Relaxed point defects in LiNb3O8 (P21/c)

Each is one defect in a periodic cell, named by the atoms that it adds and removes. Nearby atoms may have rearranged, and its site needn't be the most stable one. Unless it was free, the lattice is the bulk crystal's, which may come from another functional.

Mo in place of one Nb atom (Li16MoNb47O128, charge +1), loosely relaxed in r2SCAN:
192
Lattice="7.4916 -10.0498 0.0025 7.4916 10.0498 0.0025 2.9267 0 14.6363" pbc="T T T"
O 9.953 -5.519 0.613
O 2.456 -0.489 0.608
O 9.957 -0.491 0.604
O 9.963 4.531 0.604
O 6.182 -7.161 0.689
O 6.175 -2.138 0.689
O 6.173 2.892 0.692
O 6.172 7.912 0.692
Nb 5.279 -3.774 1.067
Nb 5.286 1.256 1.068
Nb 12.779 1.252 1.063
Nb 5.289 6.269 1.072
Li 8.95 -3.802 1.185
Li 1.455 1.225 1.188
Li 8.962 1.233 1.182
Li 8.956 6.248 1.19
O 7.083 -4.667 1.449
O 14.573 0.349 1.446
O 7.097 0.363 1.433
O 7.085 5.378 1.444
O 3.568 -2.894 1.454
O 11.055 -2.905 1.463
O 3.563 2.119 1.456
O 11.065 2.125 1.453
O 8.577 -7.077 2.293
O 4.736 -5.408 2.285
O 8.57 -2.053 2.283
O 4.736 -0.383 2.278
O 12.219 -0.385 2.278
O 8.581 2.975 2.287
O 4.728 4.639 2.288
O 8.577 8.001 2.289
Nb 6.904 -6.305 2.412
Nb 6.904 -1.261 2.398
Nb 10.55 -1.311 2.446
Nb 14.394 -1.286 2.415
Nb 6.907 3.743 2.42
Nb 10.557 -6.358 2.48
Nb 3.063 -1.314 2.481
Nb 10.558 3.702 2.484
O 5.831 -2.904 3.144
O 9.568 -4.681 3.18
O 13.333 -2.909 3.163
O 9.579 0.348 3.166
O 2.084 0.357 3.175
O 5.851 2.11 3.154
O 13.344 2.116 3.161
O 9.584 5.374 3.17
O 6.854 -5.433 4.189
O 3.129 -2.161 4.164
O 10.593 -2.162 4.163
O 6.846 -0.419 4.178
O 14.346 -0.383 4.179
O 3.123 2.871 4.174
O 10.625 2.856 4.167
O 6.849 4.624 4.179
Nb 9.664 -3.791 4.824
Nb 5.799 -3.787 4.86
Nb 2.151 1.198 4.861
Nb 5.802 1.223 4.91
Nb 9.642 1.186 4.854
Nb 13.305 1.225 4.909
Nb 5.792 6.249 4.918
Nb 9.639 6.218 4.855
O 4.119 0.465 5.044
O 7.973 2.115 5.048
O 11.629 5.484 5.045
O 7.966 7.149 5.047
O 7.973 -7.877 5.079
O 11.602 -4.579 5.066
O 7.955 -2.941 5.064
O 11.63 0.467 5.053
O 9.023 -5.461 5.862
O 5.628 -2.208 5.914
O 13.104 -2.165 5.891
O 1.635 -0.382 5.875
O 9.137 -0.403 5.87
O 5.627 2.849 5.892
O 13.176 2.895 5.89
O 9.14 4.634 5.875
Li 3.758 -1.295 6.141
Li 11.237 -1.296 6.149
Li 11.238 3.736 6.145
Mo 7.416 -6.274 6.235
Li 11.28 -6.344 6.157
Nb 7.418 -1.273 6.265
Nb 14.905 -1.265 6.261
Nb 7.423 3.76 6.257
O 6.548 -4.751 6.643
O 6.523 0.356 6.641
O 14.02 0.379 6.644
O 6.525 5.393 6.639
O 10.249 -8.03 6.731
O 10.221 -3.039 6.725
O 10.247 2.015 6.723
O 10.243 7.042 6.726
O 7.694 -7.011 7.793
O 7.677 -2.038 7.926
O 7.678 2.997 7.92
O 7.673 8.023 7.918
O 11.376 -5.41 8.008
O 3.894 -0.384 8.007
O 11.383 -0.384 8.007
O 11.396 4.646 8.003
Nb 10.494 -3.775 8.403
Nb 3.005 1.252 8.394
Nb 10.495 1.253 8.391
Nb 10.502 6.28 8.391
Li 6.669 1.282 8.506
Li 14.15 1.254 8.511
Li 6.671 6.306 8.506
Li 6.687 -3.735 8.557
O 12.301 2.152 8.744
O 8.769 -4.643 8.775
O 4.812 -2.872 8.76
O 12.291 -2.873 8.754
O 8.776 0.382 8.766
O 16.259 0.389 8.766
O 4.802 2.156 8.76
O 8.784 5.406 8.77
O 9.926 -7.154 9.589
O 6.323 -5.519 9.568
O 9.941 -2.132 9.605
O 6.299 -0.471 9.602
O 13.786 -0.473 9.602
O 9.952 2.896 9.598
O 6.297 4.556 9.599
O 9.946 7.918 9.599
Nb 12.115 -6.262 9.737
Nb 4.623 -1.24 9.734
Nb 12.11 -1.242 9.735
Nb 12.121 3.78 9.725
Nb 8.275 -1.189 9.802
Nb 15.769 -1.194 9.797
Nb 8.279 3.829 9.797
Nb 8.282 -6.188 9.852
O 14.792 2.162 10.447
O 11.054 -4.633 10.471
O 7.299 -2.871 10.488
O 14.789 -2.865 10.482
O 3.567 0.395 10.468
O 11.062 0.394 10.465
O 7.297 2.159 10.481
O 11.075 5.414 10.467
O 8.369 -5.371 11.511
O 4.577 -2.117 11.496
O 12.067 -2.12 11.497
O 8.339 -0.352 11.486
O 15.83 -0.348 11.478
O 4.57 2.909 11.494
O 12.073 2.905 11.484
O 8.34 4.672 11.481
Nb 14.85 1.327 12.149
Nb 11.011 -3.751 12.233
Nb 7.355 -3.674 12.191
Nb 3.517 1.279 12.226
Nb 7.356 1.322 12.167
Nb 11.012 1.279 12.226
Nb 7.36 6.342 12.163
Nb 11.013 6.3 12.226
O 9.334 -7.998 12.351
O 13.181 -4.642 12.367
O 9.339 -2.973 12.372
O 5.688 0.384 12.366
O 13.187 0.384 12.355
O 9.338 2.047 12.362
O 13.195 5.408 12.36
O 9.339 7.069 12.361
O 10.83 -5.378 13.215
O 6.856 -2.113 13.206
O 14.349 -2.127 13.193
O 3.329 -0.352 13.209
O 10.835 -0.353 13.204
O 6.855 2.898 13.196
O 14.352 2.9 13.177
O 10.837 4.669 13.205
Li 8.968 -6.256 13.466
Li 8.969 -1.22 13.461
Li 16.448 -1.228 13.458
Li 8.966 3.799 13.457
Nb 12.628 -6.279 13.581
Nb 12.632 -1.255 13.564
Nb 5.119 -1.245 13.58
Nb 12.633 3.773 13.575
O 11.735 -7.914 13.958
O 7.958 -4.542 14.044
O 11.742 -2.886 13.957
O 7.96 0.491 14.045
O 15.447 0.497 14.035
O 11.746 2.136 13.951
O 7.959 5.514 14.045
O 11.74 7.159 13.958

Ti in place of one Nb atom (Li8Nb23O64Ti, charge +1), loosely relaxed in r2SCAN:
96
Lattice="7.4916 -5.0249 0.0025 7.4916 5.0249 0.0025 2.9267 0 14.6363" pbc="T T T"
O 2.434 -0.469 0.58
O 9.935 -0.5 0.625
O 6.143 -2.151 0.69
O 6.167 2.902 0.684
Nb 5.298 1.25 1.028
Nb 12.739 1.236 1.068
Li 8.932 -3.774 1.157
Li 8.931 1.215 1.168
O 7.069 0.344 1.445
O 14.567 0.367 1.449
O 3.575 2.113 1.466
O 11.026 2.117 1.462
O 4.71 -0.375 2.245
O 8.569 -2.072 2.292
O 12.199 -0.38 2.293
O 8.554 2.981 2.253
Nb 3.035 -1.262 2.355
Nb 6.886 -1.315 2.397
Nb 6.896 3.769 2.397
Nb 10.54 -1.349 2.482
O 5.813 2.12 3.14
O 5.815 -2.931 3.171
O 2.104 0.354 3.196
O 9.554 0.313 3.268
O 6.786 -0.464 4.146
O 10.599 2.897 4.128
O 10.61 -2.149 4.195
O 14.284 -0.401 4.185
Nb 5.885 1.202 4.808
Nb 9.663 1.374 4.803
Nb 9.701 -3.842 4.891
Nb 13.214 1.175 4.897
O 7.964 2.253 4.905
O 7.989 -2.938 5.092
O 11.537 0.401 5.102
O 4.2 0.468 5.097
O 5.559 -2.198 5.914
O 9.16 4.638 5.9
O 5.689 2.731 5.969
O 8.478 -0.026 6.068
Ti 7.298 -1.595 6.236
Li 11.464 -1.389 6.22
Li 3.739 -1.269 6.175
Nb 7.422 3.767 6.263
O 7.116 0.401 6.518
O 13.983 0.356 6.63
O 10.271 -2.958 6.739
O 10.226 2.004 6.712
O 7.641 -2.056 7.904
O 7.711 3.022 7.924
O 3.926 -0.363 7.995
O 11.389 -0.383 8.003
Nb 10.517 -3.758 8.4
Nb 10.516 1.253 8.403
Li 14.151 1.279 8.53
Li 6.776 1.344 8.638
O 8.794 -4.626 8.766
O 12.32 -2.863 8.762
O 8.803 0.4 8.802
O 12.298 2.165 8.757
O 9.948 -2.135 9.599
O 13.803 -0.458 9.608
O 6.292 -0.44 9.572
O 9.956 2.899 9.6
Nb 4.632 -1.226 9.735
Nb 8.267 -1.213 9.731
Nb 12.135 -1.235 9.746
Nb 8.304 3.855 9.802
O 7.272 -2.867 10.475
O 3.566 0.397 10.461
O 11.075 0.398 10.459
O 7.298 2.175 10.463
O 8.303 -0.365 11.44
O 12.066 -2.117 11.496
O 15.836 -0.344 11.497
O 12.07 2.911 11.503
Nb 7.356 1.294 12.128
Nb 10.996 -3.739 12.227
Nb 11 1.258 12.224
Nb 14.839 1.324 12.154
O 5.68 0.373 12.339
O 9.329 2.037 12.339
O 9.32 -2.973 12.359
O 13.181 0.37 12.369
O 14.339 -2.15 13.196
O 6.843 -2.129 13.203
O 3.324 -0.35 13.193
O 10.827 -0.36 13.203
Li 8.955 -1.238 13.426
Li 8.946 3.795 13.42
Nb 5.115 -1.268 13.523
Nb 12.644 -1.262 13.577
O 11.729 -2.89 13.949
O 11.724 2.135 13.948
O 7.962 0.477 14.017
O 15.431 0.477 14.049

Ti in place of one Nb atom (Li8Nb23O64Ti, charge +3), loosely relaxed in r2SCAN:
96
Lattice="7.4916 -5.0249 0.0025 7.4916 5.0249 0.0025 2.9267 0 14.6363" pbc="T T T"
O 2.434 -0.44 0.521
O 9.933 -0.469 0.632
O 6.179 -2.145 0.692
O 6.21 2.924 0.687
Li 8.892 -3.754 1.142
Li 8.913 1.233 1.144
Nb 12.818 1.21 1.058
Nb 5.297 1.306 1.078
O 7.094 0.366 1.448
O 14.581 0.345 1.452
O 11.078 2.142 1.456
O 3.594 2.165 1.497
Nb 3.071 -1.228 2.211
O 8.58 -2.048 2.284
O 12.213 -0.35 2.309
O 4.743 -0.343 2.264
O 8.613 2.934 2.306
Nb 6.911 -1.278 2.369
Nb 6.938 3.706 2.413
Nb 10.547 -1.281 2.504
O 2.042 0.376 3.095
O 5.827 -2.899 3.172
O 5.879 2.123 3.166
O 9.546 0.351 3.272
O 10.681 3.072 4.116
O 10.559 -2.103 4.222
O 6.841 -0.453 4.206
O 14.358 -0.411 4.181
Nb 9.585 -3.796 4.728
Nb 9.781 1.569 4.681
Nb 13.286 1.147 4.841
O 7.897 -2.9 4.995
O 11.561 0.47 5.032
Nb 5.837 1.273 4.969
O 7.991 2.176 5.029
O 4.08 0.657 5.164
O 5.496 -2.211 5.929
O 1.702 -0.306 5.898
O 5.683 2.889 5.927
Ti 7.062 -1.352 5.963
Li 3.758 -1.108 6.117
Li 11.519 -1.227 6.195
Nb 7.496 3.809 6.279
O 6.631 0.321 6.566
O 14.019 0.38 6.621
O 10.11 1.833 6.662
O 9.953 -2.738 6.819
O 9.074 -1.594 7.035
O 7.833 -1.986 7.732
O 7.715 3.001 7.922
O 3.898 -0.369 7.974
O 11.387 -0.378 7.996
Li 6.716 1.227 8.42
Nb 10.458 1.217 8.401
Li 14.098 1.157 8.497
Nb 10.485 -3.854 8.577
O 12.265 -2.856 8.686
O 12.295 2.136 8.7
O 8.756 -4.653 8.772
O 8.756 0.388 8.802
O 6.328 -0.543 9.515
O 9.92 -2.14 9.617
O 13.794 -0.481 9.605
O 9.969 2.89 9.578
Nb 4.641 -1.295 9.683
Nb 12.121 -1.253 9.724
Nb 8.262 3.762 9.822
Nb 8.275 -1.164 9.89
O 7.283 -2.865 10.43
O 3.564 0.416 10.404
O 11.05 0.391 10.441
O 7.289 2.145 10.479
O 12.07 -2.123 11.473
O 8.347 -0.343 11.538
O 15.838 -0.346 11.472
O 12.071 2.909 11.468
Nb 14.838 1.299 12.121
Nb 10.976 1.264 12.2
Nb 7.328 1.362 12.217
Nb 10.995 -3.709 12.25
O 9.317 -2.96 12.327
O 5.687 0.379 12.308
O 9.324 2.069 12.331
O 13.17 0.377 12.355
O 3.327 -0.347 13.142
O 6.846 -2.128 13.158
O 14.326 -2.096 13.213
O 10.81 -0.347 13.201
Li 8.921 -1.218 13.45
Li 8.984 3.816 13.427
Nb 5.127 -1.285 13.457
Nb 12.604 -1.21 13.591
O 11.715 -2.871 13.942
O 11.721 2.143 13.915
O 15.445 0.507 14.023
O 7.946 0.528 14.057

Ti in place of one Nb atom (Li8Nb23O64Ti, atomic moments summing to 0.8 μB), loosely relaxed in r2SCAN:
96
Lattice="7.4916 -5.0249 0.0025 7.4916 5.0249 0.0025 2.9267 0 14.6363" pbc="T T T"
O 2.458 -0.476 0.595
O 9.936 -0.477 0.588
O 6.206 -2.074 0.747
O 6.147 2.865 0.681
Nb 5.171 1.276 1.091
Nb 12.806 1.299 1.079
Li 8.909 -3.769 1.202
Li 8.998 1.229 1.224
O 14.577 0.34 1.422
O 3.498 2.145 1.422
O 11.072 2.144 1.445
O 7.116 0.354 1.507
O 8.535 -2.001 2.317
O 4.71 -0.364 2.28
O 12.191 -0.379 2.252
O 8.57 2.98 2.273
Nb 6.891 3.735 2.386
Ti 6.872 -1.411 2.501
Nb 3.064 -1.314 2.471
Nb 10.485 -1.283 2.489
O 5.881 2.043 3.087
O 5.874 -2.945 3.152
O 2.067 0.356 3.151
O 9.583 0.401 3.151
O 10.622 -2.171 4.146
O 6.869 -0.406 4.111
O 14.325 -0.42 4.161
O 10.623 2.865 4.162
Nb 9.643 -3.854 4.844
Nb 5.81 1.179 4.885
Nb 9.64 1.203 4.854
Nb 13.285 1.212 4.918
O 7.977 -2.917 5.05
O 4.123 0.438 5.027
O 11.613 0.449 5.039
O 7.974 2.124 5.033
O 5.618 2.831 5.842
O 5.625 -2.168 5.87
O 9.148 -0.398 5.863
O 9.121 4.621 5.865
Li 3.761 -1.306 6.131
Li 11.231 -1.307 6.106
Nb 7.434 -1.281 6.229
Nb 7.399 3.747 6.243
O 6.533 0.361 6.605
O 14.013 0.36 6.64
O 10.247 -3.014 6.719
O 10.243 2.02 6.726
O 7.674 -2.022 7.907
O 7.664 3 7.915
O 3.895 -0.389 7.997
O 11.382 -0.388 8.004
Nb 10.509 -3.772 8.382
Nb 10.492 1.249 8.39
Li 6.692 1.277 8.509
Li 14.166 1.289 8.502
O 8.781 -4.638 8.764
O 12.302 -2.87 8.75
O 8.773 0.383 8.763
O 12.295 2.151 8.753
O 9.943 -2.139 9.594
O 6.298 -0.465 9.598
O 13.788 -0.46 9.602
O 9.935 2.885 9.597
Nb 4.629 -1.242 9.725
Nb 12.118 -1.236 9.726
Nb 8.277 -1.203 9.796
Nb 8.276 3.841 9.787
O 7.297 -2.863 10.483
O 3.574 0.389 10.461
O 11.059 0.389 10.471
O 7.289 2.158 10.479
O 12.061 -2.116 11.492
O 8.342 -0.349 11.475
O 15.823 -0.35 11.478
O 12.062 2.903 11.489
Nb 11.002 -3.745 12.223
Nb 7.365 1.325 12.161
Nb 11.003 1.279 12.232
Nb 14.846 1.323 12.181
O 9.338 -2.963 12.347
O 5.7 0.382 12.364
O 13.182 0.377 12.361
O 9.334 2.056 12.355
O 6.853 -2.115 13.19
O 14.345 -2.13 13.201
O 3.332 -0.353 13.195
O 10.818 -0.343 13.225
Li 8.959 -1.232 13.477
Li 8.95 3.809 13.465
Nb 12.617 -1.256 13.572
Nb 5.129 -1.248 13.573
O 11.737 2.138 13.95
O 11.73 -2.894 13.951
O 15.469 0.527 14.046
O 7.989 0.483 14.064

Ti in place of one Nb atom (Li8Nb23O64Ti, charge +2, atomic moments summing to 0.8 μB), loosely relaxed in r2SCAN:
96
Lattice="7.4916 -5.0249 0.0025 7.4916 5.0249 0.0025 2.9267 0 14.6363" pbc="T T T"
O 9.934 -0.498 0.594
O 6.202 -2.158 0.665
O 2.437 -0.501 0.674
O 6.16 2.843 0.704
Li 8.946 -3.75 1.004
Nb 12.96 1.158 1.019
Nb 5.234 1.199 1.063
Li 8.837 1.166 1.089
O 7.042 0.317 1.44
O 14.673 0.292 1.447
O 11.119 1.975 1.389
O 3.523 2.078 1.487
O 12.248 -0.418 2.228
O 8.581 -2.116 2.281
Nb 3.129 -1.572 2.334
O 4.664 -0.414 2.28
O 8.608 2.956 2.292
Nb 6.927 -1.326 2.402
Nb 10.55 -1.282 2.39
Nb 6.889 3.648 2.416
O 5.863 -2.932 3.123
O 9.565 0.332 3.173
O 5.828 2.074 3.163
O 14.248 -0.448 4.141
O 10.663 2.829 4.126
O 10.629 -2.08 4.155
O 6.809 -0.422 4.166
O 1.696 -0.065 4.183
Nb 9.652 1.208 4.85
Nb 5.732 1.116 4.871
Nb 13.318 1.261 4.912
O 4.017 0.506 5.015
O 7.968 2.144 5.01
Ti 9.784 -3.358 5.116
O 8.015 -2.826 5.07
O 11.644 0.493 5.068
O 1.614 -0.315 5.509
O 5.631 -2.154 5.9
O 9.145 -0.35 5.904
O 5.52 2.819 5.908
Li 3.859 -1.31 6.125
Li 11.276 -1.149 6.231
Nb 7.205 3.635 6.21
Nb 7.436 -1.244 6.272
O 6.492 0.398 6.608
O 14.106 0.372 6.593
O 10.232 2.089 6.712
O 10.238 -2.888 6.81
O 7.678 -1.996 7.934
O 7.697 3.026 7.868
O 3.907 -0.353 7.99
O 11.401 -0.327 8.016
Nb 10.487 1.309 8.376
Nb 10.535 -3.778 8.485
Li 6.67 1.289 8.533
Li 14.202 1.301 8.502
O 8.799 -4.625 8.718
O 12.308 2.183 8.742
O 12.313 -2.823 8.76
O 8.78 0.416 8.756
O 9.957 -2.109 9.634
O 6.303 -0.43 9.611
O 13.808 -0.429 9.581
O 9.954 2.917 9.594
Nb 4.652 -1.238 9.734
Nb 12.13 -1.184 9.729
Nb 8.296 -1.159 9.79
Nb 8.278 3.856 9.79
O 3.574 0.421 10.438
O 7.294 -2.833 10.469
O 11.063 0.432 10.463
O 7.293 2.191 10.453
O 12.076 -2.09 11.49
O 8.342 -0.324 11.483
O 15.845 -0.316 11.453
O 12.07 2.939 11.506
Nb 7.349 1.333 12.132
Nb 11.004 -3.717 12.218
Nb 10.996 1.304 12.22
Nb 14.849 1.367 12.153
O 9.333 -2.945 12.348
O 13.193 0.399 12.346
O 5.683 0.396 12.358
O 9.322 2.069 12.351
O 6.842 -2.11 13.208
O 14.353 -2.115 13.193
O 3.34 -0.317 13.206
O 10.837 -0.319 13.203
Li 8.973 -1.195 13.418
Li 8.958 3.774 13.406
Nb 12.643 -1.232 13.519
Nb 5.127 -1.223 13.579
O 11.734 -2.863 13.921
O 7.922 0.479 14.03
O 15.498 0.463 14.007
O 11.733 2.168 13.952

Ti in place of one Nb atom (Li16Nb47O128Ti, charge -1), relaxed in r2SCAN:
192
Lattice="7.4916 -10.0498 0.0025 7.4916 10.0498 0.0025 2.9267 0 14.6363" pbc="T T T"
O 9.957 -5.517 0.597
O 2.472 -0.494 0.596
O 9.958 -0.485 0.597
O 9.955 4.538 0.598
O 6.167 -7.172 0.685
O 6.171 -2.142 0.684
O 6.177 2.881 0.684
O 6.174 7.911 0.688
Nb 5.283 -3.776 1.072
Nb 5.289 1.243 1.075
Nb 12.775 1.243 1.074
Nb 5.284 6.282 1.069
Li 8.954 -3.802 1.196
Li 1.466 1.222 1.189
Li 8.944 1.216 1.197
Li 8.953 6.255 1.193
O 7.082 -4.683 1.426
O 11.059 -2.905 1.448
O 7.074 0.338 1.445
O 14.578 0.351 1.435
O 7.087 5.376 1.434
O 3.567 -2.902 1.46
O 3.571 2.122 1.455
O 11.053 2.118 1.455
O 8.58 -7.083 2.277
O 4.73 -5.42 2.275
O 8.58 -2.049 2.28
O 4.728 -0.394 2.286
O 12.229 -0.397 2.287
O 8.576 2.977 2.279
O 4.737 4.632 2.277
O 8.57 8.007 2.281
Nb 6.904 -6.307 2.421
Nb 6.894 -1.304 2.43
Nb 14.386 -1.266 2.432
Nb 6.898 3.747 2.411
Nb 10.55 -6.342 2.482
Nb 3.052 -1.315 2.482
Nb 10.554 -1.342 2.509
Nb 10.553 3.696 2.476
O 5.849 2.114 3.148
O 9.586 -4.68 3.16
O 5.867 -2.926 3.154
O 13.34 -2.915 3.154
O 2.081 0.356 3.169
O 9.586 0.351 3.165
O 13.346 2.112 3.154
O 9.575 5.377 3.158
O 6.86 -5.437 4.163
O 3.118 -2.159 4.165
O 10.625 -2.169 4.167
O 6.859 -0.397 4.176
O 14.352 -0.397 4.184
O 3.128 2.867 4.165
O 10.62 2.873 4.166
O 6.85 4.626 4.173
Nb 9.646 6.211 4.844
Nb 9.615 -3.909 4.897
Nb 2.118 1.219 4.854
Nb 5.797 1.229 4.909
Nb 9.653 1.186 4.851
Nb 13.308 1.282 4.944
Nb 5.796 6.258 4.912
Nb 5.829 -3.83 4.954
O 7.981 -2.894 5.043
O 4.129 0.465 5.039
O 7.981 2.128 5.045
O 7.97 7.144 5.043
O 7.962 -7.919 5.073
O 11.612 -4.57 5.056
O 11.628 0.49 5.059
O 11.617 5.492 5.051
O 9.091 -5.424 5.876
O 5.624 -2.163 5.885
O 13.108 -2.163 5.887
O 1.647 -0.383 5.874
O 9.143 -0.386 5.875
O 5.619 2.864 5.888
O 13.117 2.885 5.905
O 9.134 4.639 5.873
Li 11.24 -6.322 6.132
Li 3.754 -1.285 6.123
Li 11.243 -1.285 6.121
Li 11.253 3.746 6.133
Ti 7.373 -6.282 6.231
Nb 7.417 -1.265 6.245
Nb 14.916 -1.259 6.245
Nb 7.418 3.759 6.25
O 6.548 -4.671 6.613
O 6.535 0.374 6.635
O 14.02 0.368 6.646
O 6.529 5.399 6.635
O 10.254 -8.031 6.72
O 10.244 -2.997 6.722
O 10.233 2.036 6.732
O 10.232 7.055 6.726
O 7.657 -6.98 7.873
O 7.677 -2.02 7.915
O 7.671 3.003 7.919
O 7.675 8.03 7.912
O 11.385 -5.397 8
O 3.894 -0.38 7.998
O 11.38 -0.372 8.001
O 11.369 4.655 8.002
Nb 10.507 -3.757 8.386
Nb 3.009 1.258 8.381
Nb 10.489 1.264 8.388
Nb 10.486 6.292 8.387
Li 6.673 -3.754 8.459
Li 6.674 1.285 8.501
Li 14.171 1.324 8.465
Li 6.674 6.313 8.5
O 4.799 -2.866 8.747
O 12.306 -2.858 8.75
O 4.807 2.159 8.749
O 8.786 -4.606 8.772
O 8.771 0.391 8.772
O 16.269 0.396 8.766
O 12.289 2.164 8.753
O 8.765 5.419 8.77
O 9.941 -7.143 9.576
O 6.268 -5.472 9.588
O 9.95 -2.116 9.594
O 6.293 -0.462 9.594
O 13.786 -0.456 9.592
O 9.936 2.904 9.599
O 6.288 4.56 9.596
O 9.939 7.932 9.596
Nb 12.103 -6.262 9.732
Nb 8.246 -6.235 9.683
Nb 4.62 -1.237 9.728
Nb 12.112 -1.228 9.728
Nb 12.097 3.795 9.728
Nb 8.271 -1.196 9.792
Nb 15.757 -1.185 9.788
Nb 8.265 3.838 9.793
O 11.066 -4.622 10.465
O 7.293 -2.859 10.474
O 14.79 -2.86 10.48
O 3.569 0.399 10.461
O 11.059 0.403 10.468
O 7.295 2.161 10.481
O 14.789 2.157 10.464
O 11.045 5.428 10.47
O 8.297 -5.385 11.423
O 4.568 -2.116 11.488
O 12.064 -2.111 11.487
O 8.333 -0.353 11.478
O 15.822 -0.349 11.476
O 4.569 2.908 11.487
O 12.059 2.914 11.493
O 8.33 4.674 11.48
Nb 7.374 -3.755 12.134
Nb 11.016 -3.745 12.229
Nb 3.521 1.266 12.232
Nb 7.36 1.319 12.167
Nb 11.012 1.278 12.231
Nb 14.853 1.332 12.156
Nb 11.011 6.302 12.235
Nb 7.359 6.353 12.169
O 9.337 -8.008 12.36
O 13.18 -4.635 12.364
O 9.337 -2.984 12.353
O 5.688 0.387 12.361
O 13.181 0.395 12.362
O 9.336 2.049 12.364
O 13.164 5.414 12.361
O 9.335 7.076 12.364
O 10.824 -5.381 13.2
O 6.854 -2.141 13.175
O 14.348 -2.119 13.19
O 3.342 -0.359 13.201
O 10.824 -0.353 13.205
O 6.853 2.903 13.187
O 14.345 2.909 13.182
O 10.819 4.669 13.209
Li 8.953 -6.253 13.443
Li 8.95 -1.235 13.452
Li 16.452 -1.222 13.461
Li 8.953 3.798 13.458
Nb 12.625 -6.277 13.571
Nb 5.163 -1.268 13.567
Nb 12.628 -1.244 13.58
Nb 12.623 3.775 13.571
O 11.739 -7.914 13.957
O 7.956 -4.535 14.034
O 11.74 -2.888 13.957
O 7.953 0.488 14.04
O 15.443 0.492 14.04
O 11.739 2.136 13.959
O 7.956 5.515 14.039
O 11.736 7.159 13.959

N in place of one O atom (Li8NNb24O63, charge +3, atomic moments summing to 1.5 μB), loosely relaxed in r2SCAN:
96
Lattice="7.4916 -5.0249 0.0025 7.4916 5.0249 0.0025 2.9267 0 14.6363" pbc="T T T"
O 2.425 -0.504 0.619
O 9.937 -0.466 0.617
O 6.14 -2.151 0.685
O 6.159 2.906 0.729
Nb 12.72 1.24 1.056
Nb 5.233 1.261 1.061
Li 8.895 -3.814 1.204
Li 8.942 1.252 1.191
O 7.076 0.38 1.412
O 3.521 2.128 1.417
O 11 2.122 1.443
O 14.51 0.369 1.533
O 8.532 -2.067 2.265
Nb 6.889 -1.235 2.341
O 4.691 -0.357 2.269
O 12.164 -0.376 2.302
O 8.524 2.992 2.331
Nb 6.843 3.728 2.435
Nb 3.035 -1.335 2.483
Nb 10.507 -1.34 2.462
O 5.707 -2.846 3.107
O 2.015 0.324 3.182
O 9.513 0.325 3.161
O 5.796 2.092 3.167
O 10.524 -2.214 4.15
O 6.792 -0.469 4.171
O 10.55 2.846 4.177
O 14.255 -0.391 4.321
Nb 13.247 1.304 4.749
Nb 9.701 1.106 4.847
Nb 9.562 -3.868 4.85
Nb 5.699 1.105 4.866
O 4.015 0.359 5.044
O 11.591 0.423 4.959
O 7.836 -2.979 5.063
O 7.949 2.041 5.097
O 5.541 2.753 5.845
Li 11.19 -1.437 5.864
O 9.113 -0.445 5.863
O 5.592 -2.28 5.966
O 8.916 4.68 5.959
Li 3.801 -1.331 6.186
Nb 7.382 3.533 6.153
Nb 7.399 -1.298 6.27
O 6.467 0.313 6.619
O 10.205 -3.009 6.699
O 10.279 1.989 6.742
N 13.227 0.084 7.049
O 12.124 -0.16 7.556
O 7.621 3.019 7.907
O 7.693 -2.021 7.951
O 3.936 -0.326 8.023
Nb 10.497 -3.738 8.374
Li 6.596 1.314 8.429
Nb 10.502 1.515 8.509
O 12.307 -2.761 8.684
O 8.981 0.343 8.689
O 8.784 -4.583 8.789
Li 14.199 1.45 8.796
O 12.349 2.256 8.795
O 10.068 -2.05 9.581
O 6.39 -0.364 9.597
O 9.935 2.99 9.552
O 13.786 -0.418 9.664
Nb 8.338 -1.157 9.792
Nb 4.708 -1.108 9.775
Nb 8.166 3.924 9.805
Nb 12.136 -1.324 9.899
O 11.139 0.382 10.303
O 7.378 -2.809 10.506
O 3.619 0.46 10.476
O 7.342 2.182 10.481
O 12.194 -2.186 11.538
O 8.391 -0.327 11.459
O 15.867 -0.329 11.492
O 12.104 2.925 11.471
Nb 7.372 1.326 12.169
Nb 11.058 1.29 12.206
Nb 14.882 1.342 12.195
Nb 11.01 -3.799 12.31
O 13.225 0.37 12.343
O 9.378 2.024 12.31
O 9.368 -2.964 12.385
O 5.713 0.351 12.379
O 10.881 -0.378 13.105
O 6.883 -2.13 13.234
O 14.389 -2.128 13.21
O 3.326 -0.389 13.232
Li 9.01 -1.215 13.455
Li 8.949 3.769 13.462
Nb 5.17 -1.264 13.588
Nb 12.672 -1.242 13.596
O 11.737 2.111 13.911
O 11.759 -2.878 13.96
O 7.983 0.499 14.026
O 15.449 0.462 14.033
